Relaxed point defects in BeZnGe2As4 (I-42m)

Each is one defect in a periodic cell, named by the atoms that it adds and removes. Nearby atoms may have rearranged, and its site needn't be the most stable one. Unless it was free, the lattice is the bulk crystal's, which may come from another functional.

Si in place of one As atom (As23Be6Ge12SiZn6, charge +1), relaxed in r2SCAN:
48
Lattice="2.7687 -8.306 -5.4933 2.7687 8.306 -5.4933 8.306 -2.7687 5.4933" pbc="T T T"
Ge 5.605 -2.759 -8.158
Ge 8.281 -0.043 -8.217
Ge 5.503 2.739 -8.212
As 4.032 -4.085 -6.77
As 7.016 -1.463 -6.658
As 4.066 1.491 -6.664
Zn 5.497 -5.578 -5.599
Zn 11.025 -0.052 -5.471
Be 8.282 2.751 -5.499
Zn 5.534 5.542 -5.482
Be 8.263 -2.836 -5.44
Zn 5.531 0.006 -5.443
Be 2.752 2.804 -5.445
As 6.908 -4.178 -4.156
As 4.072 -1.495 -4.232
As 9.585 -1.497 -4.158
As 6.996 1.451 -4.174
As 4.089 4.102 -4.174
Si 3.839 -7.238 -4.074
As 12.739 -3.876 -4.108
Ge 2.776 -0.022 -2.787
Ge 8.292 -5.575 -2.709
Ge 5.5 -2.787 -2.714
Ge 11.079 -2.717 -2.658
Ge 8.302 0 -2.697
Ge 5.544 2.777 -2.712
As 9.71 -9.724 -1.345
As 9.761 -4.241 -1.252
As 1.329 -1.367 -1.346
As 4.218 1.265 -1.277
As 6.858 4.266 -1.252
As 6.824 -6.886 -1.241
As 4.193 -4.242 -1.244
As 6.839 -1.33 -1.249
As 9.782 1.343 -1.243
Be 11.035 -5.575 0.009
Zn 8.304 -2.779 0.005
Be 5.551 0.007 -0.006
Zn 8.382 2.873 -0.013
As 6.88 1.383 1.25
As 9.739 -6.908 1.27
As 6.83 -4.245 1.251
As 4.22 -1.292 1.267
As 9.756 -1.314 1.273
Ge 8.292 -5.568 2.697
Ge 5.52 -2.769 2.7
Ge 8.29 0.014 2.7
Be 8.368 -2.704 5.177

Si in place of one As atom (As47Be12Ge24SiZn12, charge -1), relaxed in r2SCAN:
96
Lattice="-8.306 -8.306 -5.4933 8.306 -8.306 -5.4933 5.5373 -5.5373 10.9866" pbc="T T T"
Si 1.29 -15.318 -9.77
Ge 0.043 -13.903 -8.289
As 1.474 -18.065 -6.767
As -1.457 -15.141 -6.765
As 1.442 -12.542 -6.774
Be 2.761 -13.845 -5.503
Zn -5.528 -11.061 -5.484
Zn 0.003 -11.081 -5.501
Zn 5.529 -11.083 -5.484
Be -2.78 -8.307 -5.491
Be 2.77 -8.308 -5.49
Be 8.3 -8.311 -5.492
As 4.083 -18.073 -4.217
As 1.453 -15.159 -4.227
As -1.46 -12.531 -4.221
As 4.064 -12.537 -4.222
As -4.081 -9.607 -4.198
As 1.451 -9.616 -4.22
As 6.988 -9.624 -4.221
As -1.466 -6.996 -4.219
As 4.085 -6.995 -4.221
Ge -0.001 -13.846 -2.751
Ge 5.531 -13.84 -2.753
Ge -5.598 -8.256 -2.798
Ge 2.767 -16.613 -2.747
Ge -2.773 -11.069 -2.746
Ge 2.768 -11.071 -2.742
Ge 8.312 -11.064 -2.735
Ge -0.006 -8.304 -2.744
Ge 5.549 -8.301 -2.738
Ge -2.784 -5.538 -2.737
Ge 2.772 -5.539 -2.745
As 4.229 -15.304 -1.275
As 1.309 -12.388 -1.269
As 6.846 -12.386 -1.275
As -1.313 -9.764 -1.267
As 4.227 -9.761 -1.271
As -4.24 -6.859 -1.275
As 1.308 -6.845 -1.268
As -1.314 -4.225 -1.276
As 4.222 -4.224 -1.269
Zn 2.784 -19.373 0.011
Be 0.002 -16.612 0.001
Be 5.53 -16.622 0.003
Zn -2.763 -13.835 0.005
Zn 2.769 -13.849 0.003
Zn 8.295 -13.847 0.004
Be -0.001 -11.075 0.005
Be 5.538 -11.075 -0.001
Be 11.069 -11.074 0.004
Zn -2.777 -8.3 -0.002
Zn 2.768 -8.306 0.004
Zn 8.302 -8.313 -0.014
Be -0.002 -5.529 0.002
Be 5.535 -5.54 -0.001
As 4.232 -17.924 1.296
As 1.305 -15.296 1.282
As 6.844 -15.309 1.272
As -1.309 -12.382 1.286
As 4.231 -12.388 1.268
As 9.756 -12.387 1.268
As 1.31 -9.76 1.274
As 6.845 -9.76 1.271
As -1.312 -6.844 1.268
As 4.222 -6.842 1.276
As 1.312 -4.217 1.272
Ge 2.771 -16.615 2.744
Ge 8.301 -16.627 2.75
Ge 5.536 -13.853 2.747
Ge 2.766 -11.083 2.748
Ge 8.3 -11.075 2.745
Ge -0.002 -13.841 2.772
Ge 11.068 -13.84 2.75
Ge -2.768 -11.074 2.768
Ge -0.012 -8.305 2.754
Ge 5.532 -8.307 2.75
Ge 2.76 -5.536 2.751
As 4.073 -15.152 4.225
As 9.613 -15.16 4.223
As 1.449 -12.51 4.237
As 6.993 -12.538 4.22
As 12.528 -12.546 4.229
As -1.444 -9.621 4.237
As 4.075 -9.619 4.224
As 9.619 -9.622 4.223
As 1.453 -6.996 4.226
As 6.994 -6.996 4.222
As 4.077 -4.078 4.226
Zn 5.532 -11.083 5.494
Be 2.772 -8.3 5.499
Zn -0.041 -11.109 5.56
As 1.459 -9.615 6.756
As 6.996 -9.625 6.757
As 4.084 -6.988 6.762
Ge 5.542 -8.309 8.236
As 6.833 -6.854 9.722

In in place of one Ge atom (As48Be12Ge23InZn12, charge -1), relaxed in r2SCAN:
96
Lattice="-8.306 -8.306 -5.4933 8.306 -8.306 -5.4933 5.5373 -5.5373 10.9866" pbc="T T T"
As 1.394 -15.395 -9.79
In -0.002 -13.844 -8.237
As 1.468 -18.055 -6.764
As -4.075 -12.528 -6.776
As 1.556 -12.449 -6.689
Be 2.768 -19.371 -5.491
Be 2.8 -13.822 -5.478
Zn 0.012 -11.06 -5.485
Zn 5.548 -11.056 -5.49
Be -2.768 -8.309 -5.494
Be 2.771 -8.304 -5.481
As 4.082 -18.064 -4.217
As 1.463 -15.151 -4.234
As -1.454 -12.547 -4.234
As 4.105 -12.525 -4.215
As -4.052 -9.646 -4.219
As 1.443 -9.598 -4.205
As 6.995 -9.608 -4.203
As -1.463 -6.995 -4.212
As 4.084 -6.998 -4.213
Ge -0.006 -13.858 -2.759
Ge 2.744 -11.092 -2.751
Ge -5.512 -8.329 -2.777
Ge 2.766 -16.607 -2.748
Ge 5.553 -13.819 -2.746
Ge -2.751 -11.095 -2.749
Ge 8.316 -11.059 -2.735
Ge 0.002 -8.293 -2.728
Ge 5.51 -8.329 -2.711
Ge -2.779 -5.536 -2.739
Ge 2.774 -5.538 -2.744
As 4.244 -20.826 -1.251
As 4.232 -15.27 -1.293
As 1.295 -12.402 -1.276
As 6.865 -12.375 -1.261
As -1.31 -9.766 -1.265
As 4.191 -9.799 -1.277
As -4.233 -6.854 -1.277
As 1.311 -6.833 -1.259
As -1.314 -4.226 -1.274
As 6.745 -6.929 -1.191
Be 5.514 -16.576 -0.013
Zn 2.759 -13.849 0.006
Zn 8.298 -13.842 0.027
Be -0.002 -11.079 0.002
Be 5.531 -11.077 -0.005
Zn -2.771 -8.302 -0.001
Zn 2.766 -8.309 0
Zn 8.29 -8.317 0.01
Be 5.499 -5.556 0.019
Be 0 -5.526 0.007
Zn 2.773 -2.774 -0.002
Be 0.02 -0.03 -0.01
As 4.147 -17.824 1.2
As 1.27 -15.276 1.279
As 6.852 -15.308 1.286
As -1.329 -12.37 1.278
As 4.236 -12.395 1.267
As 9.771 -12.383 1.277
As 1.305 -9.76 1.273
As 6.841 -9.779 1.277
As -1.306 -6.846 1.274
As 4.19 -6.837 1.3
As 1.308 -4.218 1.283
Ge 2.744 -16.585 2.717
Ge 2.774 -11.084 2.731
Ge 8.288 -11.084 2.747
Ge 5.526 -8.308 2.746
Ge 8.335 -16.587 2.78
Ge 5.533 -13.861 2.752
Ge -0.024 -13.827 2.754
Ge 11.099 -13.82 2.763
Ge -2.771 -11.058 2.763
Ge -0.008 -8.309 2.762
Ge 2.744 -5.536 2.774
As 4.069 -15.16 4.221
As 9.645 -15.118 4.224
As 6.99 -12.551 4.225
As 1.471 -12.526 4.209
As -1.464 -9.609 4.243
As 4.074 -9.625 4.219
As 9.597 -9.623 4.21
As 1.438 -6.996 4.242
As 6.985 -6.999 4.214
As 4.077 -4.077 4.231
Zn 0.014 -11.084 5.49
Zn 5.531 -11.09 5.488
Zn 11.059 -11.058 5.493
Be 2.763 -8.311 5.494
Be 8.297 -8.305 5.488
Zn 5.535 -5.54 5.496
As 1.453 -9.612 6.772
As 6.994 -9.634 6.75
As 4.075 -6.994 6.763
Ge 5.537 -8.324 8.22
As 6.833 -6.879 9.697

Al in place of one Ge atom (AlAs48Be12Ge23Zn12, charge -1), relaxed in r2SCAN:
96
Lattice="-8.306 -8.306 -5.4933 8.306 -8.306 -5.4933 5.5373 -5.5373 10.9866" pbc="T T T"
As 1.301 -15.31 -9.71
Al -0.001 -13.844 -8.234
As 1.459 -18.056 -6.763
As -4.075 -12.531 -6.77
As 1.47 -12.537 -6.768
Be 2.766 -19.373 -5.494
Be 2.773 -13.82 -5.494
Zn -5.532 -11.077 -5.495
Zn 0.025 -11.083 -5.501
Zn 5.543 -11.064 -5.487
Be -8.282 -8.311 -5.491
Be -2.768 -8.311 -5.495
Be 2.775 -8.304 -5.486
As 4.082 -18.067 -4.219
As 1.459 -15.153 -4.232
As -1.458 -12.536 -4.232
As 4.09 -12.53 -4.219
As -4.073 -9.623 -4.216
As 1.452 -9.61 -4.217
As 6.997 -9.609 -4.215
As -1.461 -6.996 -4.217
As 4.09 -6.992 -4.22
Ge -0.002 -13.847 -2.757
Ge -5.546 -8.298 -2.772
Ge 2.767 -16.606 -2.747
Ge 5.543 -13.832 -2.748
Ge -2.762 -11.081 -2.749
Ge 2.765 -11.075 -2.747
Ge 8.31 -11.063 -2.74
Ge 0.003 -8.303 -2.741
Ge 5.543 -8.298 -2.721
Ge -2.777 -5.537 -2.742
Ge 2.776 -5.541 -2.744
As 4.233 -20.835 -1.26
As 4.233 -15.289 -1.281
As 1.309 -12.392 -1.274
As 6.856 -12.381 -1.269
As -1.311 -9.765 -1.268
As 4.221 -9.773 -1.276
As -4.234 -6.85 -1.272
As 1.31 -6.843 -1.266
As 6.833 -6.844 -1.274
As -1.314 -4.225 -1.274
Zn 2.785 -19.354 0.018
Be 5.515 -16.604 0.004
Zn 2.766 -13.85 0.004
Zn 8.302 -13.842 0.011
Be 0.001 -11.078 0
Be 5.537 -11.075 -0.001
Zn -2.771 -8.303 -0.001
Zn 2.772 -8.308 -0.001
Zn 8.278 -8.298 -0.005
Be 5.531 -5.559 -0.002
Be 0 -5.531 0.002
As 4.239 -17.909 1.281
As 1.301 -15.298 1.278
As 6.851 -15.304 1.276
As -1.316 -12.382 1.274
As 4.23 -12.389 1.269
As 9.768 -12.384 1.273
As 1.309 -9.761 1.271
As 6.848 -9.769 1.276
As -1.307 -6.847 1.272
As 4.214 -6.841 1.282
As 1.31 -4.221 1.277
Ge 2.778 -16.618 2.724
Ge 2.767 -11.083 2.741
Ge 8.301 -11.078 2.748
Ge 5.533 -8.307 2.747
Ge 8.3 -16.62 2.771
Ge 5.535 -13.855 2.75
Ge -0.006 -13.843 2.751
Ge 11.083 -13.834 2.759
Ge -2.77 -11.071 2.756
Ge -0.007 -8.311 2.757
Ge 2.76 -5.538 2.756
As 4.078 -15.162 4.224
As 9.623 -15.146 4.219
As 1.46 -12.53 4.219
As 6.994 -12.542 4.223
As -1.463 -9.615 4.236
As 4.075 -9.622 4.221
As 9.615 -9.623 4.22
As 1.45 -6.996 4.229
As 6.994 -6.997 4.217
As 4.078 -4.078 4.227
Zn -0.012 -11.099 5.506
Zn 5.535 -11.083 5.492
Be 2.763 -8.312 5.496
Be 8.306 -8.307 5.49
Zn 5.536 -5.54 5.495
As 1.449 -9.618 6.766
As 6.996 -9.626 6.759
As 4.075 -6.996 6.763
Ge 5.538 -8.313 8.231
As 6.841 -6.862 9.708

Mg in place of one Ge atom (As24Be6Ge11MgZn6), relaxed in r2SCAN:
48
Lattice="2.7687 -8.306 -5.4933 2.7687 8.306 -5.4933 8.306 -2.7687 5.4933" pbc="T T T"
Ge 5.523 -2.788 -8.258
Ge 8.266 -0.012 -8.284
As 4.065 -4.079 -6.764
As 6.963 -1.453 -6.788
As 3.991 1.434 -6.784
Zn 5.534 -5.551 -5.487
Be 8.271 -2.77 -5.489
Zn 5.477 0.011 -5.508
Zn 11.027 0.014 -5.514
Zn 5.593 5.488 -5.476
Be 2.789 8.246 -5.511
Be 8.319 2.803 -5.429
As 4.144 -7.106 -4.347
As 9.592 -1.448 -4.254
As 6.999 1.443 -4.26
As 4.069 4.053 -4.251
As 6.974 -4.078 -4.224
As 12.522 -4.088 -4.233
As 4.085 -1.465 -4.213
Mg 2.762 -5.554 -2.829
Ge 8.313 0.006 -2.755
Ge 5.539 2.75 -2.776
Ge 8.27 -5.55 -2.748
Ge 5.542 -2.769 -2.694
Ge 11.049 -2.766 -2.745
Ge 2.771 -0.014 -2.731
Ge 8.299 5.515 -2.73
As 9.739 -9.787 -1.253
As 6.775 -6.845 -1.309
As 4.299 -4.232 -1.289
As 9.727 -4.213 -1.318
As 1.343 -1.373 -1.281
As 6.869 -1.289 -1.277
As 4.247 1.316 -1.286
As 9.778 1.31 -1.291
As 6.826 4.208 -1.276
Be 11.04 -5.506 -0.001
Zn 8.302 -2.773 0.016
Be 11.032 -0.063 0.032
Be 5.526 -0.014 0.025
Zn 8.303 2.751 0.008
As 9.667 -6.774 1.136
As 6.86 -4.222 1.296
As 4.235 -1.345 1.283
As 9.731 -1.32 1.313
As 6.835 1.304 1.279
Ge 8.338 -5.559 2.717
Ge 8.272 -0.013 2.776

Mg in place of one Ge atom (As48Be12Ge23MgZn12, charge -2), relaxed in r2SCAN:
96
Lattice="-8.306 -8.306 -5.4933 8.306 -8.306 -5.4933 5.5373 -5.5373 10.9866" pbc="T T T"
As 1.358 -15.377 -9.761
Mg 0 -13.845 -8.235
As 1.474 -18.047 -6.766
As -4.069 -12.523 -6.782
As 1.541 -12.486 -6.718
Be 2.774 -19.362 -5.493
Be 2.803 -13.806 -5.487
Zn -5.521 -11.077 -5.498
Zn 0.039 -11.077 -5.508
Zn 5.557 -11.05 -5.484
Be -8.266 -8.33 -5.496
Be 2.782 -8.304 -5.48
As 1.462 -15.152 -4.252
As -1.442 -12.553 -4.251
As 4.082 -18.052 -4.214
As 4.107 -12.52 -4.223
As -4.05 -9.639 -4.217
As 1.451 -9.605 -4.211
As 6.996 -9.597 -4.2
As -1.462 -6.996 -4.216
As 4.092 -6.997 -4.214
Ge 0.001 -13.861 -2.768
Ge -2.739 -11.099 -2.764
Ge 2.751 -11.093 -2.75
Ge -5.531 -8.308 -2.799
Ge 2.781 -5.535 -2.751
Ge 2.762 -16.593 -2.748
Ge 5.556 -13.809 -2.745
Ge 8.316 -11.053 -2.736
Ge 0.012 -8.289 -2.736
Ge 5.527 -8.304 -2.694
Ge -2.772 -5.533 -2.744
As 4.239 -15.27 -1.292
As -4.225 -12.377 -1.27
As 1.288 -12.396 -1.28
As 6.876 -12.376 -1.255
As -1.308 -9.76 -1.275
As 4.196 -9.788 -1.278
As -4.229 -6.854 -1.283
As 1.316 -6.828 -1.26
As -1.308 -4.223 -1.274
As 4.249 -20.817 -1.242
As 6.764 -6.894 -1.219
Zn 2.774 -19.339 0.025
Be 5.501 -16.577 -0.003
Zn -2.765 -13.838 0.001
Zn 2.756 -13.848 -0.007
Zn 8.303 -13.842 0.044
Be -0.005 -11.072 0.003
Be 5.529 -11.079 -0.009
Zn -2.764 -8.295 -0.004
Zn 2.766 -8.31 0.003
Zn 8.27 -8.303 -0.013
Be 5.505 -5.573 0.009
Be 0.006 -5.523 0.012
As 4.189 -17.842 1.229
As 1.281 -15.279 1.273
As 6.854 -15.312 1.294
As -1.322 -12.37 1.284
As 4.235 -12.402 1.259
As 9.778 -12.372 1.278
As 1.309 -9.766 1.281
As 6.841 -9.777 1.264
As -1.304 -6.841 1.277
As 4.196 -6.843 1.293
As 1.314 -4.211 1.285
Ge 2.77 -16.604 2.693
Ge 2.784 -11.089 2.734
Ge 8.286 -11.079 2.745
Ge 5.531 -8.312 2.739
Ge 8.321 -16.609 2.805
Ge 5.538 -13.857 2.755
Ge -0.013 -13.833 2.752
Ge 11.107 -13.807 2.763
Ge -2.769 -11.053 2.764
Ge -0.007 -8.308 2.762
Ge 2.75 -5.54 2.769
As 4.073 -15.167 4.216
As 9.654 -15.12 4.218
As 1.466 -12.52 4.215
As 6.995 -12.546 4.23
As 4.072 -9.615 4.22
As 9.606 -9.624 4.211
As 1.441 -6.995 4.246
As 6.987 -6.996 4.21
As -1.461 -9.608 4.251
Be 2.775 -13.851 5.486
Zn -0.003 -11.105 5.514
Zn 5.528 -11.087 5.484
Be 2.764 -8.307 5.508
Be 8.302 -8.302 5.483
As 6.997 -9.635 6.741
As 1.449 -9.61 6.775
As 4.084 -6.99 6.768
Ge 5.549 -8.326 8.218
As 6.841 -6.875 9.7

Mg in place of one Ge atom (As48Be12Ge23MgZn12, charge -1, atomic moments summing to 0.6 μB), relaxed in r2SCAN:
96
Lattice="-8.306 -8.306 -5.4933 8.306 -8.306 -5.4933 5.5373 -5.5373 10.9866" pbc="T T T"
As 1.356 -15.387 -9.753
Mg -0.006 -13.862 -8.235
As 1.465 -18.052 -6.761
As -4.072 -12.529 -6.769
As 1.536 -12.457 -6.719
Be 2.768 -19.364 -5.49
Be 2.785 -13.824 -5.493
Zn -5.523 -11.081 -5.489
Zn 0.028 -11.071 -5.496
Zn 5.555 -11.056 -5.486
Be -8.273 -8.334 -5.495
Be -2.767 -8.312 -5.478
Be 2.78 -8.302 -5.483
As 4.075 -18.059 -4.207
As 1.45 -15.151 -4.244
As -1.444 -12.55 -4.237
As 4.091 -12.515 -4.226
As -4.051 -9.647 -4.209
As 1.455 -9.597 -4.2
As 6.994 -9.603 -4.195
As -1.466 -6.994 -4.205
As 4.089 -6.997 -4.203
Ge -0.003 -13.865 -2.755
Ge -5.53 -8.319 -2.791
Ge 2.759 -16.598 -2.747
Ge 5.547 -13.818 -2.748
Ge -2.743 -11.102 -2.748
Ge 2.746 -11.094 -2.744
Ge 8.312 -11.062 -2.733
Ge 0.002 -8.291 -2.727
Ge 5.524 -8.317 -2.692
Ge -2.778 -5.533 -2.735
Ge 2.775 -5.537 -2.74
As 4.222 -15.265 -1.289
As -4.227 -12.381 -1.258
As 1.285 -12.393 -1.271
As 6.861 -12.374 -1.259
As -1.312 -9.763 -1.263
As 4.195 -9.789 -1.267
As -4.234 -6.859 -1.279
As 1.315 -6.835 -1.251
As -1.31 -4.23 -1.263
As 4.245 -20.821 -1.241
As 6.75 -6.892 -1.215
Zn 2.775 -19.354 0.028
Be 5.505 -16.573 0.003
Zn -2.766 -13.84 0.008
Zn 2.753 -13.843 0.005
Zn 8.293 -13.837 0.033
Be -0.008 -11.072 0.014
Be 5.523 -11.085 -0.002
Zn -2.772 -8.299 0.004
Zn 2.764 -8.313 0.009
Zn 8.266 -8.307 -0.012
Be 5.502 -5.574 0.027
Be 0.004 -5.529 0.022
As 4.169 -17.818 1.233
As 1.277 -15.272 1.284
As 6.852 -15.301 1.294
As -1.324 -12.373 1.293
As 4.227 -12.398 1.275
As 9.773 -12.375 1.279
As 1.304 -9.767 1.29
As 6.84 -9.779 1.277
As -1.309 -6.848 1.284
As 4.19 -6.848 1.306
As 1.315 -4.217 1.292
Ge 2.757 -16.596 2.718
Ge 2.772 -11.087 2.749
Ge 5.528 -8.317 2.749
Ge 8.33 -16.595 2.795
Ge 5.536 -13.853 2.761
Ge -0.019 -13.829 2.769
Ge 11.103 -13.813 2.761
Ge -2.771 -11.053 2.769
Ge 8.291 -11.086 2.752
Ge -0.009 -8.31 2.773
Ge 2.747 -5.542 2.781
As 4.071 -15.155 4.231
As 9.656 -15.117 4.229
As 1.462 -12.527 4.233
As 6.993 -12.544 4.239
As 4.071 -9.621 4.231
As 9.607 -9.613 4.223
As 6.988 -7.002 4.221
As -1.469 -9.61 4.259
As 1.437 -6.998 4.256
Zn -0.009 -11.102 5.525
Zn 5.528 -11.087 5.495
Be 2.764 -8.307 5.514
Be 8.302 -8.306 5.506
As 1.447 -9.612 6.777
As 6.993 -9.635 6.755
As 4.085 -6.992 6.771
Ge 5.54 -8.327 8.231
As 6.841 -6.88 9.71

Ag in place of one Zn atom (AgAs48Be12Ge24Zn11, charge -1), relaxed in r2SCAN:
96
Lattice="-8.306 -8.306 -5.4933 8.306 -8.306 -5.4933 5.5373 -5.5373 10.9866" pbc="T T T"
As 1.307 -15.301 -9.705
Ge -0.033 -13.842 -8.243
As 1.507 -18.117 -6.789
As 1.447 -12.545 -6.764
Be 2.792 -13.816 -5.478
Zn -0.009 -11.09 -5.494
Zn 5.564 -11.052 -5.474
Be 2.753 -8.323 -5.493
As 4.071 -18.066 -4.22
As 1.506 -15.106 -4.199
As -1.461 -12.546 -4.224
As 4.102 -12.503 -4.217
As -4.065 -9.622 -4.243
As 1.451 -9.634 -4.224
As 7.015 -9.6 -4.205
As -1.461 -7.001 -4.222
As 4.056 -6.997 -4.247
Ge -2.764 -11.084 -2.754
Ge -5.537 -8.334 -2.751
Ge -0.003 -8.319 -2.753
Ge 5.535 -8.277 -2.753
Ge 2.759 -5.544 -2.753
Ge 2.772 -16.581 -2.741
Ge 0.025 -13.84 -2.746
Ge 5.547 -13.835 -2.746
Ge 2.769 -11.07 -2.731
Ge 8.336 -11.077 -2.741
Ge -2.78 -5.548 -2.743
As 4.249 -15.29 -1.26
As 6.85 -12.376 -1.272
As -1.317 -9.766 -1.272
As 4.238 -9.76 -1.274
As -4.24 -6.852 -1.271
As 1.307 -6.865 -1.279
As 6.799 -6.802 -1.297
As -1.32 -4.232 -1.271
As 4.197 -4.207 -1.283
As 1.307 -12.37 -1.248
Be 5.536 -22.137 0.002
Be 5.55 -16.597 0
Zn 2.752 -13.861 0
Zn 8.308 -13.831 0.002
Be -0.004 -11.063 0.011
Be 5.51 -11.099 0.013
Zn -2.78 -8.31 -0.002
Zn 2.778 -8.308 0
Ag 8.303 -8.306 0.002
Be -0.002 -5.553 -0.014
Be 5.509 -5.517 -0.017
Zn 2.75 -2.761 0.001
As 4.225 -17.903 1.246
As 1.294 -15.312 1.268
As 6.863 -15.3 1.27
As -1.317 -12.386 1.269
As 4.196 -12.408 1.275
As 9.762 -12.376 1.273
As 1.307 -9.753 1.275
As 6.797 -9.811 1.298
As -1.313 -6.854 1.267
As 4.233 -6.857 1.272
As 1.307 -4.249 1.252
Ge 2.765 -16.612 2.737
Ge 5.536 -13.851 2.741
Ge -0.004 -13.846 2.747
Ge -2.777 -11.069 2.744
Ge 8.276 -11.078 2.748
Ge 2.77 -5.55 2.737
Ge 8.295 -16.619 2.761
Ge 11.064 -13.838 2.75
Ge 2.759 -11.073 2.752
Ge 0 -8.301 2.755
Ge 5.531 -8.338 2.753
As 4.084 -15.162 4.212
As 9.618 -15.161 4.231
As 6.987 -12.558 4.231
As 1.453 -12.539 4.223
As 12.527 -12.528 4.222
As -1.459 -9.617 4.225
As 4.054 -9.62 4.246
As 9.612 -9.615 4.206
As 1.453 -6.991 4.227
As 7.007 -7.011 4.204
As 4.098 -4.108 4.215
Be 2.778 -13.851 5.48
Zn -0.008 -11.084 5.499
Zn 5.529 -11.086 5.489
Zn 11.062 -11.067 5.489
Be 2.751 -8.305 5.506
Be 8.3 -8.319 5.486
Zn 5.555 -5.561 5.482
Be 2.794 -2.793 5.478
As 1.445 -9.617 6.772
As 6.984 -9.622 6.759
As 4.074 -6.991 6.765
Ge 5.529 -8.312 8.238
As 6.831 -6.842 9.712

Ag in place of one Zn atom (AgAs48Be12Ge24Zn11, charge +1), relaxed in r2SCAN:
96
Lattice="-8.306 -8.306 -5.4933 8.306 -8.306 -5.4933 5.5373 -5.5373 10.9866" pbc="T T T"
As 1.287 -15.308 -9.72
Ge -0.002 -13.798 -8.284
As -1.452 -15.052 -6.807
As -4.055 -12.548 -6.755
As 1.443 -12.507 -6.783
Be 2.737 -13.832 -5.525
Zn -0.003 -11.076 -5.475
Zn 5.522 -11.091 -5.5
Be -2.772 -8.305 -5.483
Be 2.777 -8.34 -5.45
Be -2.746 -13.832 -5.424
As 4.043 -18.069 -4.223
As -1.457 -12.507 -4.176
As 4.051 -12.542 -4.203
As -4.083 -9.623 -4.222
As 1.459 -9.634 -4.195
As 6.992 -9.628 -4.227
As -1.471 -7.005 -4.2
As 4.089 -7 -4.214
As 1.438 -15.049 -4.147
Ge 5.529 -13.863 -2.76
Ge 8.312 -11.13 -2.796
Ge -5.574 -8.327 -2.756
Ge 2.722 -16.619 -2.745
Ge -0.006 -13.79 -2.669
Ge -2.787 -11.06 -2.718
Ge 2.774 -11.069 -2.713
Ge -0.006 -8.319 -2.734
Ge 5.572 -8.303 -2.737
Ge 2.781 -5.554 -2.728
Ge -2.795 -5.55 -2.732
As 4.21 -15.289 -1.275
As 6.851 -12.403 -1.29
As 9.749 -9.843 -1.326
As 4.253 -9.747 -1.254
As -4.267 -6.867 -1.265
As 1.316 -6.869 -1.263
As -1.32 -4.246 -1.26
As -1.308 -15.298 -1.24
As 1.327 -12.341 -1.194
As -1.321 -9.758 -1.245
Be 0.003 -16.61 0.023
Be 5.525 -16.601 -0.01
Zn 2.787 -13.837 0.018
Zn 8.305 -13.846 -0.002
Be 5.563 -11.084 -0.028
Be 11.046 -11.101 0.029
Be -0.006 -11.045 0.046
Zn -2.797 -8.311 0.008
Zn 2.786 -8.303 0.018
Ag 8.307 -8.306 0.008
Be -0.004 -5.568 -0.005
Zn 2.776 -2.778 0.005
As 4.208 -17.893 1.237
As 1.328 -4.273 1.236
As 1.314 -15.291 1.293
As 6.842 -15.296 1.263
As -1.322 -12.377 1.284
As 4.26 -12.367 1.31
As 9.747 -12.409 1.3
As 1.319 -9.746 1.295
As -1.319 -6.866 1.268
As 4.257 -6.868 1.294
As 6.854 -9.842 1.366
Ge 8.303 -16.606 2.738
Ge 2.773 -5.558 2.749
Ge 2.774 -16.615 2.753
Ge 5.55 -13.862 2.769
Ge 11.074 -13.859 2.765
Ge -0.01 -13.835 2.761
Ge -2.789 -11.068 2.751
Ge 2.772 -11.062 2.77
Ge 8.299 -11.14 2.814
Ge -0.003 -8.304 2.765
Ge 5.556 -8.329 2.783
As 4.075 -15.159 4.24
As 9.604 -15.162 4.23
As 1.456 -12.533 4.235
As 12.521 -12.531 4.226
As -1.475 -9.613 4.227
As 9.597 -9.621 4.239
As 1.46 -7 4.236
As 4.063 -4.088 4.234
As 6.989 -12.58 4.294
As 4.083 -9.626 4.268
Zn -0.015 -11.078 5.492
Zn 5.538 -11.087 5.533
Zn 11.067 -11.08 5.496
Be 2.762 -8.311 5.515
Zn 5.529 -5.536 5.513
As 1.442 -9.627 6.767
As 7.008 -9.622 6.788
As 4.071 -7.002 6.777
Ge 5.528 -8.316 8.249
As 6.847 -6.862 9.723
Be 5.528 -5.542 10.974
